Relaxed structures from a DFT study of an O vacancy near the interface of amorphous Al2O3 on amorphous InGa3Zn2O8

They can include metastable forms and reference structures, such as a clean host or a free molecule. Learned potentials proposed many of the starting structures, and made any amorphous part.

A reaction's end (Al52Ga30H2In10O157Zn20, charge +2), relaxed in r2SCAN:
271
Lattice="11 0 0 0 11 0 0 0 25.3497" pbc="T T T"
O 0.22 9.947 0.225
Ga 8.384 3.796 0.294
In 2.442 3.826 0.448
Zn 7.313 0.254 0.546
Zn 3.728 0.579 0.645
Ga 9.455 9.09 0.846
Ga 5.409 4.849 1.004
O 3.678 5.49 1.014
O 8.91 5.398 1.149
Ga 3.067 7.26 1.143
O 5.775 3.028 1.212
In 10.881 6.161 1.253
O 1.308 7.774 1.314
O 3.031 2.228 1.664
O 9.029 2.778 1.699
O 3.212 10.074 1.723
O 0.338 0.941 1.782
Zn 10.947 2.835 1.778
Zn 1.331 9.939 1.907
O 8.886 10.522 2.05
O 6.154 0.274 2.148
O 0.844 4.449 2.283
O 9.727 7.795 2.289
Ga 5.988 1.988 2.679
O 5.883 5.515 2.689
Zn 8.208 6.391 2.711
O 3.881 7.74 2.728
O 7.077 7.965 2.806
Ga 10.145 0.349 3.152
Zn 8.667 3.648 3.336
Ga 2.8 1.978 3.449
Ga 5.536 7.275 3.405
Ga 3.796 9.833 3.433
In 7.234 9.941 3.385
O 0.281 9.836 3.6
O 7.243 2.413 3.936
O 4.613 2.522 3.881
O 0.856 6.686 3.857
Ga 10.628 8.064 3.9
Zn 4.756 4.564 3.954
O 2.835 0.312 4.132
Ga 1.234 4.777 4.067
O 9.951 1.839 4.291
O 8.586 5.261 4.277
O 5.382 9.626 4.336
Zn 2.678 7.118 4.385
O 1.728 2.927 4.554
O 3.06 5.215 4.642
O 8.608 10.644 4.84
O 2.921 8.886 5.01
Zn 1.542 10.323 5.109
Ga 8.248 1.479 5.217
O 5.148 7.161 5.202
Ga 5.438 2.419 5.593
O 5.859 4.236 5.616
O 9.94 7.977 5.578
O 0.454 4.668 5.792
Zn 10.634 2.88 5.888
Ga 4.588 8.821 5.982
O 6.591 1.083 6.087
In 7.762 4.987 6.22
O 8.682 2.847 6.493
In 2.37 3.835 6.535
Zn 4.739 5.813 6.464
Zn 10.697 6.327 6.539
O 3.993 2.426 6.741
In 9.074 9.553 6.656
O 0.497 10.283 6.669
O 4.495 10.427 6.968
O 7.04 9.131 7.168
O 0.908 2.433 7.432
O 1.297 7.064 7.392
Ga 6.271 10.781 7.422
O 9.165 5.721 7.476
O 3.53 5.082 7.74
O 6.276 5.959 7.668
Zn 1.464 0.557 7.761
O 4.184 8.023 7.784
Ga 0.806 8.739 7.755
O 8.796 0.232 8.047
Ga 4.402 1.921 8.454
In 8.017 2.208 8.49
O 10.069 8.854 8.462
O 6.094 1.187 8.684
Zn 2.815 6.695 8.676
Ga 3.82 9.78 8.658
In 6.157 7.806 8.769
O 3.116 0.729 8.892
O 1.985 9.536 8.872
Ga 5.482 4.816 9.014
Ga 0.358 2.723 9.215
O 7.142 3.986 9.164
Zn 8.79 5.114 9.252
O 9.64 3.207 9.523
O 5.487 9.729 9.559
O 0.227 0.855 9.689
O 4.487 3.303 9.658
Ga 9.571 10.902 9.746
O 1.6 3.956 9.802
Ga 9.481 7.906 9.92
O 4.86 6.295 9.972
O 7.756 7.327 9.984
Zn 1.88 0.044 10.367
O 10.043 6.228 10.37
O 8.196 0.985 10.538
Zn 6.28 0.245 10.553
O 2.068 6.946 10.577
Ga 3.067 3.365 10.815
O 9.801 9.471 10.982
In 0.742 5.41 11.158
O 2.995 9.809 11.291
O 2.436 1.772 11.51
In 9.119 2.573 11.65
Zn 7.866 6.304 11.736
Ga 4.465 6.359 11.773
Ga 2.195 8.293 11.865
O 5.315 1.032 12.046
O 10.988 3.512 11.988
O 3.525 4.683 12.039
O 8.246 4.462 12.168
O 6.102 6.888 12.429
Zn 3.662 0.188 12.49
O 10.285 1.082 12.823
Ga 1.059 1.59 12.785
Ga 9.867 9.113 12.837
O 3.494 7.469 12.945
O 8.529 7.83 12.97
O 0.649 8.336 12.994
O 0.621 5.642 13.282
Ga 6.185 1.869 13.396
O 1.957 0.091 13.47
Ga 6.77 8.246 13.534
O 8.031 2.117 13.629
O 5.997 3.683 13.662
Al 0.056 4.053 13.703
Zn 4.121 4.126 13.755
Al 7.829 4.092 13.845
O 6.61 10.044 13.769
O 1.286 2.849 14.083
Al 0.72 7.061 14.268
O 9.732 10.025 14.434
Ga 9.458 0.943 14.582
O 9.553 4.034 14.628
O 7.519 5.604 14.823
Al 3.76 7.497 14.772
O 4.229 5.708 14.998
O 3.378 9.303 15.048
O 5.541 1.371 15.115
O 5.787 7.628 15.084
Al 2.017 10.483 15.091
O 2.117 6.792 15.262
O 10.37 7.282 15.349
Al 6.518 10.862 15.299
O 3.326 3.417 15.492
Al 5.893 5.806 15.629
Al 8.808 6.497 15.738
Al 1.486 2.494 15.845
O 8.103 0.387 15.925
O 10.561 1.895 15.916
Al 2.584 5.114 15.851
Al 9.984 9.004 15.937
O 2.345 0.934 16.037
O 0.724 9.662 16.029
O 0.89 4.276 16.128
O 8.303 8.219 16.095
Al 4.836 2.704 16.168
Al 9.875 3.567 16.409
O 5.856 4.142 16.488
O 5.781 9.834 16.499
Al 6.623 8.237 16.724
Al 4.113 9.387 16.662
O 8.16 2.897 17.016
O 9.044 5.196 16.975
O 4.127 7.685 17.01
O 6.71 6.405 17.206
Al 7.353 4.447 17.4
Al 8.083 1.222 17.49
O 2.729 5.299 17.595
O 4.426 1.964 17.684
Al 1.242 9.64 17.746
O 3.027 10.195 17.685
O 1.65 2.515 17.795
Al 2.809 1.028 17.913
Al 2.927 6.978 18.065
O 10.291 9.139 18.113
O 10.421 3.477 18.227
Al 1.266 4.336 18.197
O 1.502 7.981 18.229
O 6.656 0.64 18.363
O 9.464 0.812 18.528
O 6.92 8.593 18.453
O 1.026 0.19 18.603
Al 0.039 1.803 18.566
O 0.255 5.767 18.601
Al 9.584 5.108 18.904
Al 7.341 6.896 18.946
Al 10.847 7.479 18.932
O 9.093 6.907 19.047
O 7.523 4.886 19.127
Al 5.266 1.624 19.251
Al 6.527 10.116 19.388
Al 9.582 10.24 19.378
O 3.524 0.943 19.692
O 3.542 6.76 19.709
O 2.003 4.2 20.012
O 4.994 9.324 19.965
O 6.046 2.988 20.194
O 0.599 1.873 20.267
O 6.144 6.629 20.296
O 8.069 9.976 20.288
Al 1.16 0.135 20.466
Al 6.279 4.776 20.597
O 9.871 4.785 20.629
Al 4.767 7.71 20.579
O 2.302 9.697 20.637
O 5.864 0.524 20.657
O 0.23 7.576 20.673
Al 3.947 10.545 20.729
Al 3.004 5.444 20.751
O 10.577 10.371 20.803
Al 1.43 3.023 21.23
Al 0.13 5.856 21.426
Al 6.758 1.874 21.547
O 4.486 4.76 21.496
Al 1.788 8.155 21.554
O 1.858 6.259 21.802
O 8.433 2.568 21.886
O 3.753 8 22.029
Al 7.936 9.931 22.041
Al 9.003 4.313 22.115
O 7.287 4.979 22.117
O 1.226 0.405 22.258
O 2.834 2.498 22.269
O 0.513 3.958 22.375
O 4.046 10.931 22.507
Al 10.824 10.278 22.629
Al 4.25 3.456 22.709
O 6.492 9.191 22.658
O 7.441 0.493 22.774
O 9.968 5.999 22.768
O 9.335 9.165 22.777
O 5.771 2.592 22.856
Al 2.649 0.873 23.076
O 0.939 8.839 23.062
Al 8.722 1.711 23.469
H 2.81 5.646 23.481
Al 9.49 7.512 23.463
Al 5.519 10.628 23.477
Al 6.787 5.778 23.609
Al 4.157 7.982 23.726
O 10.149 0.655 23.837
O 9.344 3.686 23.947
H 3.435 5.481 23.853
O 5.456 6.835 24.032
O 7.871 7.101 23.955
Al 0.108 4.011 24.055
Al 6.687 8.39 24.313
O 4.16 3.457 24.499
O 5.091 9.248 24.582
O 2.205 0.605 24.724
Al 5.823 2.539 24.72
O 2.768 7.886 24.746
O 5.332 0.807 24.834
Al 1.028 8.431 24.843
O 7.645 2.027 24.902
O 6.689 4.587 24.935
O 0.948 5.21 25.012
O 10.331 7.706 24.995
O 0.604 2.656 25.124
Al 0.468 0.804 25.223
O 7.792 9.405 25.329

A reaction's end (Al52Ga30H2In10O157Zn20, charge +2), relaxed in r2SCAN:
271
Lattice="11 0 0 0 11 0 0 0 25.3497" pbc="T T T"
Ga 8.389 3.802 0.217
O 7.837 9.313 0.192
In 2.517 3.776 0.347
O 0.292 9.881 0.308
Zn 7.422 0.244 0.679
Zn 3.645 0.629 0.714
H 6.252 6.869 0.729
Ga 3.093 7.043 0.9
Ga 9.55 9.08 0.911
Ga 5.609 5.101 0.964
O 3.74 5.36 1.058
O 8.842 5.416 1.149
O 5.806 3.158 1.215
In 10.839 6.136 1.176
O 1.399 7.684 1.228
O 9.043 2.792 1.627
O 0.367 0.989 1.749
O 2.998 2.247 1.687
Zn 10.982 2.884 1.707
H 4.041 8.88 1.937
Zn 1.428 9.676 1.936
O 3.301 10.152 1.988
O 4.28 7.896 2.085
O 8.949 10.542 2.105
O 6.218 0.346 2.23
O 0.728 4.54 2.339
O 9.806 7.765 2.296
Ga 6.025 2.102 2.664
O 5.868 5.569 2.796
Zn 8.223 6.38 2.778
Ga 10.238 0.414 3.116
O 7.194 7.993 3.088
Zn 8.734 3.644 3.293
Ga 5.539 7.348 3.375
Ga 2.775 2.129 3.476
In 7.298 10.004 3.471
O 0.323 9.849 3.581
Ga 3.807 10.208 3.761
O 4.616 2.589 3.879
Ga 10.641 8.079 3.92
O 7.269 2.471 3.955
Zn 4.687 4.646 3.978
O 0.967 6.817 3.977
Ga 1.219 4.914 4.088
O 9.974 1.871 4.271
O 8.672 5.227 4.304
O 2.748 0.55 4.363
O 5.418 9.726 4.402
O 1.681 3.063 4.541
O 3.041 5.285 4.817
O 8.636 10.687 4.934
O 2.946 9 5.027
O 5.013 7.231 5.134
Zn 1.456 10.354 5.135
Ga 8.273 1.517 5.228
Zn 2.39 7.154 5.289
Ga 5.455 2.476 5.595
O 5.879 4.285 5.623
O 9.902 8.002 5.566
O 0.453 4.748 5.838
Zn 10.665 2.945 5.858
Ga 4.666 8.863 6.029
O 6.602 1.14 6.109
In 7.794 4.971 6.237
Zn 4.79 5.849 6.432
O 8.731 2.841 6.522
Zn 10.64 6.387 6.54
In 2.382 3.894 6.557
O 4.005 2.485 6.746
In 9.064 9.552 6.709
O 0.452 10.317 6.711
O 4.506 10.475 6.986
O 1.458 7.163 7.096
O 6.991 9.149 7.128
O 0.92 2.477 7.429
Ga 6.285 10.824 7.442
O 9.176 5.718 7.509
O 6.288 6.033 7.649
Ga 0.845 8.752 7.731
Zn 1.444 0.6 7.771
O 3.584 5.137 7.766
O 4.196 8.062 7.794
O 8.771 0.175 8.143
O 10.115 8.629 8.36
Ga 4.399 1.944 8.453
In 8.021 2.22 8.516
O 6.093 1.217 8.705
Ga 3.828 9.821 8.678
Zn 2.926 6.725 8.765
In 6.175 7.84 8.79
O 3.109 0.741 8.873
O 1.995 9.521 8.873
Ga 5.44 4.847 8.965
O 7.114 4.019 9.064
Ga 0.356 2.758 9.214
Zn 8.762 5.129 9.285
O 9.637 3.227 9.545
O 5.508 9.763 9.556
O 0.23 0.883 9.682
O 4.476 3.322 9.657
O 1.601 3.974 9.814
Ga 9.507 7.901 9.918
Ga 9.553 10.989 9.854
O 4.844 6.326 9.973
O 7.773 7.352 9.982
Zn 1.888 0.057 10.368
O 10.022 6.219 10.418
O 2.004 6.965 10.526
Zn 6.274 0.277 10.575
O 8.178 1.054 10.585
Ga 3.064 3.361 10.831
O 9.836 9.483 10.943
In 0.725 5.394 11.204
O 3.024 9.802 11.25
O 2.439 1.747 11.48
In 9.167 2.618 11.704
Zn 7.911 6.322 11.748
Ga 4.508 6.346 11.798
Ga 2.211 8.29 11.835
O 3.548 4.683 12.039
O 5.305 1.038 12.06
O 0.018 3.527 12.073
O 8.206 4.463 12.138
O 6.136 6.899 12.42
Zn 3.675 0.154 12.506
O 10.292 1.028 12.776
Ga 1.065 1.542 12.764
Ga 9.899 9.132 12.826
O 3.508 7.473 12.923
O 8.549 7.863 12.941
O 0.663 8.337 12.958
O 0.693 5.652 13.292
Ga 6.2 1.863 13.404
O 1.968 0.034 13.456
Ga 6.793 8.252 13.54
O 8.048 2.109 13.623
O 6.002 3.675 13.664
Zn 4.117 4.108 13.764
Al 7.842 4.095 13.832
O 6.606 10.047 13.763
Al 0.191 4.067 13.86
O 1.405 2.774 14.024
Al 0.747 7.083 14.259
O 9.752 10.024 14.429
Ga 9.468 0.935 14.57
O 9.559 4.027 14.585
O 7.529 5.609 14.794
Al 3.78 7.507 14.771
O 4.235 5.71 14.981
O 5.55 1.362 15.115
O 5.803 7.621 15.076
O 3.423 9.306 15.058
Al 2.046 10.468 15.102
O 2.139 6.833 15.256
O 10.381 7.285 15.318
Al 6.517 10.847 15.304
O 3.338 3.433 15.51
Al 5.904 5.795 15.613
Al 8.825 6.489 15.716
Al 1.546 2.505 15.8
O 0.872 4.299 15.838
Al 2.573 5.148 15.84
O 8.111 0.367 15.908
O 10.591 1.901 15.862
Al 10 8.995 15.935
O 2.359 0.936 16.023
O 0.74 9.645 16.022
O 8.315 8.212 16.071
Al 4.848 2.702 16.16
Al 9.884 3.564 16.368
O 5.874 4.133 16.472
O 5.798 9.812 16.513
Al 6.643 8.215 16.721
Al 4.13 9.358 16.699
O 8.183 2.879 16.948
O 9.079 5.189 16.935
O 4.148 7.651 17.013
O 6.756 6.376 17.177
Al 7.397 4.431 17.348
Al 8.082 1.217 17.464
O 2.679 5.306 17.589
O 4.414 1.948 17.656
Al 1.242 9.615 17.75
O 3.003 10.187 17.652
O 1.662 2.564 17.75
Al 2.795 1.016 17.894
Al 2.985 6.974 18.144
O 10.299 9.113 18.099
O 10.443 3.467 18.183
O 1.518 7.954 18.24
O 6.651 0.639 18.334
Al 1.331 4.326 18.347
O 6.966 8.553 18.446
O 9.473 0.81 18.485
Al 0.043 1.796 18.52
O 1.026 0.204 18.569
O 0.26 5.716 18.643
Al 9.585 5.049 18.939
Al 7.371 6.85 18.913
Al 10.872 7.437 18.95
O 7.612 4.779 19.079
O 9.117 6.859 19.077
Al 5.24 1.575 19.203
Al 6.499 10.083 19.337
Al 9.559 10.234 19.339
O 3.512 0.941 19.669
O 4.88 9.348 19.71
O 3.606 6.783 19.772
O 6.04 2.936 20.145
O 2.062 4.209 20.064
O 6.122 6.476 20.132
O 0.604 1.885 20.235
O 8.055 10.039 20.236
Al 1.123 0.138 20.462
Al 6.294 4.718 20.507
O 5.827 0.477 20.63
O 2.256 9.732 20.625
O 9.883 4.672 20.67
O 0.286 7.504 20.681
Al 5.029 7.83 20.675
Al 3.927 10.499 20.68
Al 3.073 5.49 20.824
O 10.563 10.327 20.756
Al 1.456 2.997 21.232
Al 6.674 1.832 21.466
O 4.513 4.668 21.494
Al 0.162 5.8 21.487
Al 1.834 8.128 21.529
O 6.303 8.567 21.791
O 1.899 6.224 21.906
O 3.699 8.088 21.932
Al 7.704 9.542 21.901
O 8.355 2.3 21.982
O 7.301 4.846 22.037
Al 8.989 4.159 22.136
O 2.827 2.397 22.246
O 1.127 0.394 22.279
O 0.553 3.938 22.377
O 4.044 10.871 22.522
Al 10.734 10.179 22.563
Al 4.254 3.35 22.652
O 9.218 9.043 22.69
O 9.962 5.98 22.782
O 7.219 0.032 22.914
O 5.741 2.417 22.855
O 0.902 8.825 23.028
Al 2.604 0.779 23.058
Al 8.54 1.304 23.472
Al 6.687 5.706 23.458
Al 9.391 7.448 23.471
Al 4.268 7.904 23.547
Al 5.499 10.723 23.562
O 5.191 6.474 23.822
O 10.063 0.457 23.888
O 9.36 3.734 23.941
Al 0.12 3.987 24.039
O 7.742 7.043 23.952
O 5.396 9.098 24.326
O 4.135 3.42 24.417
O 2.865 7.941 24.635
O 2.201 0.513 24.734
Al 5.802 2.559 24.753
O 6.712 4.476 24.797
Al 1.06 8.396 24.762
O 5.235 0.809 24.947
O 7.615 1.887 24.888
O 1.007 5.17 25.007
O 10.322 7.695 24.969
Al 6.715 8.074 24.961
O 0.626 2.606 25.069
Al 0.465 0.743 25.229

A reaction's end (Al52Ga30H2In10O157Zn20, charge +2), relaxed in r2SCAN:
271
Lattice="11 0 0 0 11 0 0 0 25.3497" pbc="T T T"
O 0.206 9.949 0.227
Ga 8.377 3.811 0.303
In 2.457 3.864 0.438
Zn 7.395 0.29 0.561
Zn 3.686 0.614 0.644
H 6.061 7.232 0.61
Ga 9.465 9.101 0.839
Ga 5.412 4.836 1.04
O 3.69 5.503 1.044
H 6.538 7.598 1.07
O 5.762 3.007 1.195
O 8.921 5.402 1.174
In 10.89 6.174 1.21
Ga 3.086 7.285 1.17
O 1.319 7.791 1.33
O 3.025 2.25 1.647
O 9.022 2.77 1.693
O 3.167 10.095 1.67
O 0.327 0.959 1.788
Zn 10.949 2.861 1.777
Zn 1.31 9.935 1.915
O 6.188 0.272 2.126
O 8.889 10.519 2.063
O 0.847 4.489 2.268
O 9.747 7.794 2.264
O 4.078 7.872 2.584
Ga 5.971 1.976 2.676
O 5.863 5.459 2.752
Zn 8.275 6.357 2.785
O 7.148 7.91 2.993
Ga 10.143 0.362 3.159
Ga 2.796 1.94 3.428
Zn 8.676 3.589 3.36
Ga 3.8 9.709 3.351
In 7.23 9.932 3.402
Ga 5.54 7.218 3.455
O 0.276 9.855 3.61
O 4.597 2.525 3.876
Ga 10.636 8.08 3.873
O 7.214 2.387 3.959
Zn 4.686 4.574 4.012
Ga 1.249 4.803 4.048
O 0.863 6.71 3.955
O 2.871 0.261 4.072
O 9.922 1.853 4.293
O 8.619 5.195 4.322
O 5.374 9.669 4.333
O 1.733 2.93 4.508
O 3.025 5.24 4.784
O 8.608 10.64 4.864
O 2.944 8.837 4.999
Zn 1.6 10.315 5.087
Ga 8.228 1.456 5.239
Zn 2.303 7.062 5.263
O 5.217 7.155 5.259
O 9.89 7.974 5.531
Ga 5.428 2.389 5.585
O 5.836 4.21 5.651
O 0.439 4.656 5.775
Zn 10.607 2.894 5.886
Ga 4.631 8.834 5.939
O 6.58 1.065 6.122
In 7.739 4.944 6.24
Zn 10.611 6.321 6.447
O 8.671 2.809 6.528
In 2.366 3.815 6.513
Zn 4.742 5.809 6.506
O 0.536 10.278 6.645
O 3.972 2.392 6.731
In 9.06 9.525 6.666
O 4.487 10.398 6.973
O 1.402 7.097 7.085
O 7.028 9.115 7.168
O 0.898 2.431 7.424
O 9.168 5.673 7.48
Ga 6.253 10.758 7.456
Zn 1.469 0.567 7.719
O 3.485 5.081 7.745
O 6.283 5.915 7.708
Ga 0.844 8.718 7.685
O 4.189 7.988 7.794
O 8.811 0.171 8.109
O 10.115 8.654 8.345
Ga 4.381 1.895 8.445
In 8.015 2.178 8.52
O 6.081 1.18 8.702
Zn 2.874 6.672 8.733
Ga 3.812 9.737 8.652
In 6.165 7.791 8.764
O 3.093 0.685 8.86
O 1.987 9.434 8.882
Ga 5.512 4.783 9.06
Ga 0.37 2.707 9.212
O 7.161 3.957 9.217
Zn 8.807 5.081 9.265
O 9.656 3.184 9.545
O 5.494 9.728 9.54
O 4.472 3.283 9.642
O 0.235 0.845 9.695
O 1.587 3.944 9.827
Ga 9.559 10.952 9.826
Ga 9.503 7.884 9.88
O 4.854 6.271 9.988
O 7.764 7.355 9.982
Zn 1.874 10.997 10.339
O 10.025 6.206 10.393
O 2.014 6.919 10.539
Zn 6.261 0.242 10.565
O 8.177 1.013 10.574
Ga 3.064 3.349 10.82
O 9.834 9.456 10.934
In 0.71 5.369 11.204
O 3.012 9.782 11.262
O 2.437 1.736 11.469
In 9.141 2.608 11.683
Zn 7.894 6.323 11.727
Ga 4.495 6.334 11.796
Ga 2.192 8.269 11.822
O 3.547 4.661 12.04
O 5.304 1.032 12.055
O 0 3.51 12.091
O 8.223 4.474 12.157
O 6.121 6.894 12.43
Zn 3.647 0.178 12.473
Ga 1.041 1.561 12.734
O 10.272 1.03 12.78
Ga 9.885 9.124 12.812
O 3.49 7.458 12.919
O 8.539 7.852 12.954
O 0.652 8.33 12.963
O 0.677 5.641 13.302
O 1.945 0.051 13.439
Ga 6.193 1.867 13.395
Ga 6.784 8.255 13.533
O 8.039 2.115 13.627
O 6.004 3.681 13.669
Zn 4.121 4.099 13.759
Al 7.834 4.107 13.839
O 6.615 10.052 13.766
Al 0.17 4.06 13.873
O 1.374 2.758 14.037
Al 0.734 7.078 14.261
O 9.734 10.025 14.419
Ga 9.459 0.94 14.562
O 9.54 4.035 14.618
Al 3.766 7.508 14.743
O 7.516 5.621 14.814
O 4.224 5.713 14.978
O 3.392 9.305 15.046
O 5.55 1.377 15.119
O 5.781 7.636 15.077
Al 2.027 10.482 15.072
O 2.129 6.835 15.266
O 10.373 7.292 15.333
Al 6.519 10.865 15.298
O 3.339 3.424 15.5
Al 5.889 5.816 15.622
Al 8.812 6.505 15.723
Al 1.535 2.497 15.804
O 0.869 4.299 15.84
Al 2.568 5.131 15.811
O 8.106 0.39 15.92
O 10.566 1.905 15.897
Al 9.989 9.011 15.921
O 2.362 0.928 16.029
O 0.729 9.669 16.014
O 8.305 8.226 16.084
Al 4.851 2.712 16.169
Al 9.848 3.567 16.386
O 5.858 4.157 16.488
O 5.781 9.836 16.496
Al 6.626 8.243 16.72
Al 4.115 9.377 16.667
O 8.157 2.908 17.021
O 9.043 5.209 16.965
O 4.138 7.679 17.035
O 6.714 6.414 17.201
Al 7.354 4.466 17.399
Al 8.077 1.227 17.483
O 2.669 5.289 17.562
O 4.435 1.976 17.685
O 1.661 2.573 17.739
Al 1.249 9.655 17.731
O 3.037 10.2 17.685
Al 2.818 1.038 17.896
Al 2.908 6.968 18.053
O 10.301 9.158 18.111
O 10.452 3.506 18.183
O 1.504 7.996 18.215
Al 1.287 4.341 18.307
O 6.657 0.648 18.363
O 6.92 8.606 18.446
O 9.464 0.823 18.513
Al 0.038 1.814 18.507
O 1.04 0.227 18.558
O 0.261 5.786 18.567
Al 9.59 5.139 18.887
Al 7.346 6.914 18.94
Al 10.86 7.497 18.926
O 9.102 6.934 19.039
O 7.542 4.905 19.124
Al 5.269 1.637 19.258
Al 6.522 10.126 19.39
Al 9.566 10.248 19.37
O 3.516 0.965 19.683
O 3.51 6.743 19.705
O 4.985 9.334 19.953
O 1.993 4.228 20.053
O 0.601 1.908 20.209
O 6.054 3.003 20.191
O 6.129 6.639 20.271
O 8.061 9.962 20.286
Al 1.15 0.164 20.431
Al 4.746 7.713 20.542
Al 6.292 4.789 20.592
O 9.911 4.825 20.606
O 2.283 9.726 20.613
O 5.858 0.536 20.658
O 0.276 7.568 20.666
Al 3.932 10.559 20.71
Al 2.999 5.468 20.814
O 10.576 10.387 20.781
Al 1.405 3.017 21.245
Al 6.802 1.883 21.545
O 4.488 4.776 21.509
Al 0.154 5.876 21.451
Al 1.797 8.184 21.56
O 8.467 2.651 21.863
O 1.873 6.262 21.892
O 3.728 8.037 21.988
Al 7.941 9.978 22.048
Al 9.032 4.362 22.096
O 7.306 5.005 22.095
O 1.197 0.473 22.215
O 2.83 2.521 22.262
O 0.469 3.945 22.376
O 3.989 10.931 22.491
Al 10.821 10.313 22.617
O 7.588 0.573 22.681
Al 4.266 3.458 22.693
O 6.485 9.301 22.726
O 5.785 2.594 22.848
O 9.949 6.023 22.754
O 9.337 9.181 22.767
Al 2.615 0.899 23.059
O 0.959 8.898 23.057
Al 8.761 1.767 23.443
Al 9.46 7.531 23.457
Al 5.37 10.565 23.53
Al 6.779 5.768 23.586
Al 4.101 7.898 23.689
O 10.171 0.685 23.843
O 5.401 6.77 23.858
O 7.836 7.122 23.939
O 9.345 3.708 23.968
Al 0.112 4.005 24.067
Al 6.659 8.402 24.33
O 4.154 3.522 24.468
O 5.007 9.165 24.588
O 2.179 0.612 24.701
Al 5.819 2.529 24.705
O 2.725 7.766 24.714
O 5.283 0.803 24.807
Al 1.033 8.433 24.831
O 7.641 2.029 24.882
O 6.696 4.615 24.956
O 0.97 5.222 24.98
O 10.336 7.708 24.972
O 0.609 2.669 25.142
Al 0.459 0.815 25.233
O 7.793 9.421 25.334
